Relaxed surfaces of N3Be12C9B3GeSi8 (P63cm)

Miller indices refer to the conventional cell with roughly a = 5.4 Å, c = 25.2 Å. A slab's termination, or an adsorbate's site, needn't be the most stable one. Unless it was free, the lattice is the bulk crystal's, which may come from another functional.

A (0001) slab (6 B, 24 Be, 18 C, 2 Ge, 6 N and 16 Si atoms), relaxed in r2SCAN with the first 42 atoms held:
72
Lattice="5.3787 0 0 -2.6893 4.6581 0 0 0 37.7754" pbc="T T F"
C 2.689 1.553 12.946
C 0 3.105 12.946
C 0 0 13.034
Si 1.803 0 13.583
Si -0.901 1.561 13.583
Si 1.788 3.097 13.583
C 1.8 0 15.486
C -0.9 1.559 15.486
C 1.79 3.1 15.486
Si 0 0 16.096
Si 2.689 1.553 16.105
Si 0 3.105 16.105
N 0 0 17.846
N 2.689 1.553 17.852
N 0 3.105 17.852
Be 1.792 0 18.239
Be -0.896 1.552 18.239
Be 1.793 3.106 18.239
Be 0 0 19.537
Be 2.689 1.553 19.539
Be 0 3.105 19.539
C 1.792 0 20.154
C -0.896 1.552 20.154
C 1.794 3.106 20.154
Be 3.586 0 20.767
Be 0.896 1.553 20.767
Be -1.793 3.105 20.767
Be 1.794 0 22.009
Be -0.897 1.554 22.009
Be 1.792 3.104 22.009
B 3.559 0 22.776
B 0.91 1.576 22.776
B -1.78 3.082 22.776
Si 2.689 1.553 23.611
Si 0 3.105 23.611
Ge 0 0 23.652
C 2.689 1.553 25.533
C 0 3.105 25.533
C 0 0 25.621
Si 3.576 0 26.169
Si 0.901 1.561 26.169
Si -1.788 3.097 26.169
Be 0 0 7.079
Be 2.689 1.553 7.078
Be 0 3.105 7.078
C 3.586 0 7.535
C 0.896 1.552 7.535
C -1.793 3.106 7.535
Be 1.793 0 8.165
Be -0.897 1.553 8.165
Be 1.793 3.105 8.165
Be 3.584 0 9.447
Be 0.897 1.554 9.447
Be -1.792 3.104 9.447
B 1.819 0 10.185
B -0.91 1.575 10.185
B 1.78 3.083 10.185
Si 2.689 1.553 11.031
Si 0 3.105 11.031
Ge 0 0 11.073
C 3.579 0 28.063
C 0.9 1.559 28.063
C -1.789 3.099 28.063
Si 0 0 28.691
Si 2.689 1.553 28.702
Si 0 3.105 28.702
N 0 0 30.451
N 2.689 1.553 30.46
N 0 3.105 30.46
Be 3.586 0 30.633
Be 0.896 1.552 30.633
Be -1.793 3.106 30.633
